Relaxed structures from a DFT study of Ru(EtCp)2 adsorbed on Ge(100)-(2×1), with one Cl on each dimer atom

They can include metastable forms and reference structures, such as a clean host or a free molecule. Learned potentials proposed many of the starting structures, and made any amorphous part.

A slab (C14Cl8Ge56H34Ru), relaxed in r2SCAN+rVV10 with the first 32 atoms held:
113
Lattice="11.3135 0 0 0 11.3135 0 0 0 35" pbc="T T F"
H 3.676 0.848 5.005
H 9.331 0.846 5
H 4.809 1.98 5.005
H 10.467 1.982 5
H 0.846 3.675 5
H 6.505 3.676 5.005
H 1.982 4.811 5
H 7.637 4.809 5.005
H 3.675 6.503 5
H 9.333 6.505 5.005
H 4.811 7.639 5
H 10.465 7.637 5.005
H 0.848 9.333 5.005
H 6.503 9.331 5
H 1.98 10.465 5.005
H 7.639 10.467 5
Ge 2.828 0 5.937
Ge 8.485 0 5.937
Ge 0 2.828 5.937
Ge 5.657 2.828 5.937
Ge 2.828 5.657 5.937
Ge 8.485 5.657 5.937
Ge 0 8.485 5.937
Ge 5.657 8.485 5.937
Ge 1.414 1.414 7.351
Ge 7.071 1.414 7.351
Ge 4.243 4.243 7.351
Ge 9.899 4.243 7.351
Ge 1.414 7.071 7.351
Ge 7.071 7.071 7.351
Ge 4.243 9.899 7.351
Ge 9.899 9.899 7.351
Ge 11.293 0.02 8.756
Ge 2.809 2.848 8.756
Ge 8.505 2.809 8.758
Ge 0.02 5.637 8.758
Ge 5.638 5.676 8.756
Ge 2.847 8.466 8.758
Ge 8.466 8.504 8.756
Ge 5.676 11.295 8.758
Ge 4.243 1.418 10.093
Ge 7.071 4.243 10.094
Ge 9.898 7.071 10.093
Ge 1.411 9.901 10.092
Ge 9.9 1.414 10.244
Ge 1.414 4.239 10.242
Ge 4.243 7.069 10.24
Ge 7.075 9.901 10.241
Ge 2.824 0.005 11.463
Ge 5.657 2.832 11.47
Ge 8.486 5.656 11.469
Ge 11.308 8.488 11.466
Ge 8.489 0 11.7
Ge 0 2.826 11.701
Ge 2.83 5.651 11.692
Ge 5.662 8.483 11.689
Ge 1.476 1.35 13.018
Ge 7.013 1.482 13.009
Ge 4.308 4.184 13.014
Ge 9.833 4.302 13.012
Ge 7.132 7.006 13.008
Ge 1.35 7.13 12.994
Ge 9.964 9.838 13.02
Ge 4.182 9.962 12.988
Ge 5.135 0.518 14.244
Ge 2.32 8.995 14.24
Ge 3.356 2.305 14.262
Ge 7.954 3.36 14.27
Ge 6.171 5.148 14.28
Ge 10.793 6.179 14.254
Ge 9.005 7.96 14.264
Ge 0.536 10.778 14.271
Cl 2.898 8.422 16.238
Cl 2.866 2.822 16.296
Cl 8.475 2.831 16.293
Cl 0.014 5.659 16.276
Cl 5.642 5.708 16.296
Cl 8.482 8.457 16.295
Cl 0.05 11.268 16.312
Cl 5.652 11.286 16.264
H 2.766 5.873 17.485
H 5.516 8.544 17.551
H 3.519 10.164 18.366
C 2.951 5.734 18.538
H 4.564 4.176 18.559
C 5.586 8.367 18.614
H 1.362 8.084 18.657
H 7.181 6.8 18.76
H 5.418 0.356 19.127
C 3.901 4.829 19.106
H 0.243 6.822 19.11
C 6.47 7.445 19.253
C 3.864 10.172 19.402
H 3.831 1.031 19.509
C 1.128 7.372 19.454
C 2.264 6.406 19.601
C 4.81 9.034 19.616
C 4.515 0.207 19.721
Ru 4.41 6.871 19.711
H 2.977 10.043 20.028
C 3.815 4.94 20.525
H 0.017 8.869 20.555
C 6.251 7.535 20.661
C 0.784 8.116 20.738
H 4.8 0.262 20.774
C 2.81 5.908 20.829
C 5.228 8.508 20.883
H 1.664 8.615 21.148
H 4.406 4.39 21.242
H 6.764 6.966 21.421
H 0.404 7.433 21.501
H 2.514 6.216 21.82
H 4.836 8.807 21.844

A slab (C14Cl8Ge56H34Ru), relaxed in r2SCAN+rVV10 with the first 32 atoms held:
113
Lattice="11.3135 0 0 0 11.3135 0 0 0 35" pbc="T T F"
H 3.676 0.848 5.005
H 9.331 0.846 5
H 4.809 1.98 5.005
H 10.467 1.982 5
H 0.846 3.675 5
H 6.505 3.676 5.005
H 1.982 4.811 5
H 7.637 4.809 5.005
H 3.675 6.503 5
H 9.333 6.505 5.005
H 4.811 7.639 5
H 10.465 7.637 5.005
H 0.848 9.333 5.005
H 6.503 9.331 5
H 1.98 10.465 5.005
H 7.639 10.467 5
Ge 2.828 0 5.937
Ge 8.485 0 5.937
Ge 0 2.828 5.937
Ge 5.657 2.828 5.937
Ge 2.828 5.657 5.937
Ge 8.485 5.657 5.937
Ge 0 8.485 5.937
Ge 5.657 8.485 5.937
Ge 1.414 1.414 7.351
Ge 7.071 1.414 7.351
Ge 4.243 4.243 7.351
Ge 9.899 4.243 7.351
Ge 1.414 7.071 7.351
Ge 7.071 7.071 7.351
Ge 4.243 9.899 7.351
Ge 9.899 9.899 7.351
Ge 11.294 0.019 8.757
Ge 2.809 2.848 8.757
Ge 8.504 2.809 8.757
Ge 0.019 5.638 8.757
Ge 5.638 5.676 8.757
Ge 2.848 8.466 8.757
Ge 8.466 8.504 8.758
Ge 5.676 11.294 8.758
Ge 4.242 1.415 10.094
Ge 7.071 4.242 10.094
Ge 9.9 7.071 10.094
Ge 1.414 9.899 10.093
Ge 9.899 1.414 10.241
Ge 1.414 4.242 10.242
Ge 4.243 7.072 10.241
Ge 7.071 9.899 10.242
Ge 2.828 0.001 11.468
Ge 5.656 2.829 11.468
Ge 8.486 5.656 11.468
Ge 0.002 8.484 11.468
Ge 8.485 0 11.696
Ge -0.001 2.827 11.694
Ge 2.829 5.658 11.694
Ge 5.657 8.485 11.696
Ge 1.476 1.353 13.009
Ge 7.006 1.475 13.008
Ge 4.303 4.181 13.009
Ge 9.839 4.304 13.009
Ge 7.137 7.01 13.008
Ge 1.354 7.132 13.009
Ge 9.961 9.834 13.008
Ge 4.182 9.965 13.008
Ge 5.133 0.524 14.267
Ge 3.351 2.306 14.26
Ge 7.962 3.351 14.257
Ge 6.181 5.135 14.257
Ge 10.792 6.179 14.26
Ge 9.009 7.961 14.266
Ge 2.307 9.009 14.257
Ge 0.523 10.789 14.256
Cl 2.838 2.823 16.288
Cl 8.468 2.829 16.286
Cl 5.676 5.658 16.287
Cl 11.306 5.662 16.288
Cl 2.823 8.502 16.287
Cl 8.483 8.491 16.29
Cl 0.009 11.298 16.287
Cl 5.658 11.309 16.291
H 5.676 8.588 17.278
H 8.467 11.213 17.257
C 8.408 11.212 18.333
C 5.748 8.594 18.353
H 6.817 1.414 18.738
H 7.344 7.082 18.747
H 9.95 9.701 18.924
H 4.211 10.107 18.953
C 7.533 0.704 19.122
C 6.631 7.793 19.136
C 4.973 9.398 19.241
C 9.192 10.412 19.217
Ru 7.084 9.906 19.499
C 7.766 0.408 20.504
C 6.414 8.095 20.519
C 5.382 9.089 20.575
C 8.797 10.727 20.553
H 5.724 2.371 20.654
H 8.454 6.13 20.655
H 5.072 0.781 21.049
H 9.114 7.721 21.032
C 5.716 1.585 21.411
C 8.473 6.92 21.408
H 4.985 9.523 21.48
H 9.204 10.297 21.456
C 7.121 1.063 21.684
C 7.072 7.446 21.695
H 7.758 1.893 22.014
H 6.438 6.618 22.038
H 5.273 2.004 22.316
H 8.927 6.506 22.309
H 7.101 0.348 22.513
H 7.104 8.165 22.519

A slab (C14Cl8Ge56H34Ru), relaxed in r2SCAN+rVV10 with the first 32 atoms held:
113
Lattice="11.3135 0 0 0 11.3135 0 0 0 35" pbc="T T F"
H 3.676 0.848 5.005
H 9.331 0.846 5
H 4.809 1.98 5.005
H 10.467 1.982 5
H 0.846 3.675 5
H 6.505 3.676 5.005
H 1.982 4.811 5
H 7.637 4.809 5.005
H 3.675 6.503 5
H 9.333 6.505 5.005
H 4.811 7.639 5
H 10.465 7.637 5.005
H 0.848 9.333 5.005
H 6.503 9.331 5
H 1.98 10.465 5.005
H 7.639 10.467 5
Ge 2.828 0 5.937
Ge 8.485 0 5.937
Ge 0 2.828 5.937
Ge 5.657 2.828 5.937
Ge 2.828 5.657 5.937
Ge 8.485 5.657 5.937
Ge 0 8.485 5.937
Ge 5.657 8.485 5.937
Ge 1.414 1.414 7.351
Ge 7.071 1.414 7.351
Ge 4.243 4.243 7.351
Ge 9.899 4.243 7.351
Ge 1.414 7.071 7.351
Ge 7.071 7.071 7.351
Ge 4.243 9.899 7.351
Ge 9.899 9.899 7.351
Ge 11.293 0.02 8.757
Ge 2.809 2.848 8.758
Ge 8.504 2.809 8.756
Ge 0.02 5.637 8.757
Ge 5.637 5.677 8.758
Ge 2.847 8.466 8.756
Ge 8.466 8.504 8.758
Ge 5.675 11.296 8.758
Ge 4.242 1.416 10.098
Ge 7.07 4.241 10.093
Ge 9.901 7.071 10.093
Ge 1.416 9.902 10.093
Ge 9.899 1.417 10.241
Ge 1.414 4.242 10.243
Ge 4.24 7.072 10.241
Ge 7.069 9.9 10.241
Ge 2.826 0.002 11.472
Ge 5.656 2.832 11.473
Ge 8.486 5.654 11.464
Ge 0.003 8.487 11.466
Ge 8.483 0.004 11.691
Ge 0.001 2.829 11.698
Ge 2.827 5.657 11.696
Ge 5.653 8.487 11.692
Ge 1.473 1.352 13.018
Ge 7.01 1.477 13.012
Ge 4.303 4.185 13.016
Ge 9.836 4.303 13.011
Ge 7.127 7.005 12.997
Ge 1.352 7.135 13.011
Ge 9.963 9.844 13
Ge 4.177 9.961 13.012
Ge 9 7.968 14.235
Ge 5.133 0.524 14.261
Ge 3.35 2.309 14.265
Ge 7.96 3.354 14.263
Ge 6.181 5.138 14.267
Ge 10.783 6.188 14.253
Ge 2.305 9.007 14.27
Ge 0.518 10.788 14.268
Cl 5.654 0.005 16.287
Cl 2.839 2.838 16.29
Cl 8.469 2.864 16.3
Cl 5.751 5.659 16.313
Cl 11.278 5.706 16.296
Cl 2.842 8.496 16.293
Cl 8.458 8.475 16.26
Cl 11.295 11.294 16.292
H 5.851 8.526 17.497
H 8.466 5.861 17.788
H 4.102 6.76 18.548
C 5.643 8.391 18.547
H 9.969 7.968 18.605
H 7.944 10.019 18.707
C 8.259 5.816 18.846
H 6.706 4.208 18.99
C 4.713 7.457 19.101
H 6.659 11.144 19.081
H 0.173 6.033 19.207
C 7.328 4.94 19.483
C 7.202 10.273 19.47
H 0.88 7.595 19.642
C 10.017 7.579 19.625
C 6.239 9.135 19.616
C 8.884 6.629 19.845
Ru 6.718 7.004 19.849
C 0.06 6.905 19.854
H 9.92 8.437 20.296
C 4.734 7.61 20.519
H 8.653 0.114 20.59
C 5.671 8.64 20.835
C 7.897 10.662 20.768
C 7.369 5.204 20.885
H 0.155 6.565 20.887
C 8.323 6.245 21.106
H 4.145 7.047 21.227
H 8.385 9.797 21.223
H 7.185 11.061 21.492
H 6.781 4.708 21.642
H 5.913 8.987 21.828
H 8.587 6.671 22.064

A slab (C14Cl8Ge56H34Ru), relaxed in r2SCAN+rVV10 with the first 32 atoms held:
113
Lattice="11.3135 0 0 0 11.3135 0 0 0 35" pbc="T T F"
H 3.676 0.848 5.005
H 9.331 0.846 5
H 4.809 1.98 5.005
H 10.467 1.982 5
H 0.846 3.675 5
H 6.505 3.676 5.005
H 1.982 4.811 5
H 7.637 4.809 5.005
H 3.675 6.503 5
H 9.333 6.505 5.005
H 4.811 7.639 5
H 10.465 7.637 5.005
H 0.848 9.333 5.005
H 6.503 9.331 5
H 1.98 10.465 5.005
H 7.639 10.467 5
Ge 2.828 0 5.937
Ge 8.485 0 5.937
Ge 0 2.828 5.937
Ge 5.657 2.828 5.937
Ge 2.828 5.657 5.937
Ge 8.485 5.657 5.937
Ge 0 8.485 5.937
Ge 5.657 8.485 5.937
Ge 1.414 1.414 7.351
Ge 7.071 1.414 7.351
Ge 4.243 4.243 7.351
Ge 9.899 4.243 7.351
Ge 1.414 7.071 7.351
Ge 7.071 7.071 7.351
Ge 4.243 9.899 7.351
Ge 9.899 9.899 7.351
Ge 2.862 8.456 8.746
Ge 11.289 0.024 8.755
Ge 2.808 2.848 8.753
Ge 8.496 2.824 8.756
Ge 0.015 5.637 8.767
Ge 5.638 5.676 8.764
Ge 8.467 8.502 8.756
Ge 5.681 11.285 8.761
Ge 4.248 1.419 10.081
Ge 7.075 4.255 10.113
Ge 9.884 7.068 10.106
Ge 1.428 9.893 10.056
Ge 9.889 1.432 10.233
Ge 1.422 4.242 10.247
Ge 4.242 7.068 10.254
Ge 7.071 9.878 10.253
Ge 0.031 8.479 11.429
Ge 2.828 11.307 11.428
Ge 5.654 2.828 11.466
Ge 8.46 5.684 11.517
Ge 8.48 0.011 11.676
Ge 11.301 2.841 11.693
Ge 2.842 5.641 11.714
Ge 5.668 8.455 11.729
Ge 9.992 9.848 12.929
Ge 1.462 1.327 12.959
Ge 7 1.475 13.003
Ge 4.358 4.193 13.03
Ge 9.831 4.323 13.024
Ge 1.347 7.127 13.003
Ge 4.175 9.967 12.975
Ge 7.066 6.943 13.13
Ge 5.1 0.529 14.247
Ge 3.303 2.325 14.198
Ge 8.991 8.041 14.2
Ge 2.323 8.994 14.232
Ge 0.541 10.773 14.246
Ge 7.965 3.337 14.257
Ge 10.76 6.226 14.281
Ge 6.133 5.084 14.509
Cl 8.759 2.503 16.106
Cl 2.556 2.962 16.127
Cl 8.69 9.109 16.082
Cl 2.9 8.374 16.217
Cl 0.181 0.002 16.302
Cl 11.23 5.778 16.346
Cl 5.578 11.22 16.271
H 4.535 5.633 16.42
C 5.622 5.566 16.443
H 6.175 7.777 16.392
H 5.532 2.699 16.8
C 6.352 6.805 16.831
C 7.58 6.412 17.444
C 6.172 4.596 17.457
H 8.467 7.011 17.567
C 5.564 3.272 17.739
C 7.435 5.05 17.862
H 4.518 3.437 18.009
H 8.17 4.478 18.407
H 7.282 2.182 18.505
Cl 3.744 6.109 18.718
C 6.271 2.457 18.808
H 5.72 1.537 19.006
Ru 6.135 6.434 18.991
H 7.861 8.68 19.464
H 6.33 3.022 19.74
C 7.234 7.986 20.004
H 5.237 9 20.014
C 5.854 8.161 20.295
H 8.622 6.282 20.462
C 7.632 6.711 20.531
C 5.429 7.002 21.031
H 4.68 4.071 21.084
C 6.513 6.11 21.203
H 4.412 6.808 21.329
H 7.22 4.136 21.482
C 6.515 4.822 21.96
C 5.137 4.18 22.07
H 5.207 3.196 22.533
H 4.466 4.787 22.68
H 6.917 5.009 22.963

The free adsorbate (C14H18Ru), relaxed in r2SCAN+rVV10:
33
C14H18Ru
Ru 0.715 -1.008 -0.03
C -0.896 -2.125 0.92
C -1.416 -1.449 -0.232
C -2.534 -0.454 -0.267
C -2.809 0.21 1.076
C -0.709 -1.956 -1.37
C 0.232 -2.935 -0.925
C 0.116 -3.037 0.494
H -1.214 -1.97 1.939
H -2.304 0.306 -1.02
H -3.445 -0.958 -0.614
H -3.177 -0.513 1.806
H -3.563 0.992 0.978
H -1.898 0.656 1.479
H -0.871 -1.651 -2.393
H 0.909 -3.496 -1.55
H 0.691 -3.69 1.133
C 1.955 0.459 -1.05
C 1.104 1.137 -0.118
C 0.146 2.235 -0.443
C 0.822 3.608 -0.423
C 1.437 0.647 1.187
C 2.477 -0.323 1.058
C 2.798 -0.44 -0.328
H 1.954 0.609 -2.12
H -0.291 2.053 -1.429
H -0.682 2.223 0.271
H 1.636 3.649 -1.148
H 1.244 3.817 0.561
H 0.111 4.4 -0.664
H 0.978 0.966 2.111
H 2.94 -0.87 1.865
H 3.546 -1.091 -0.754
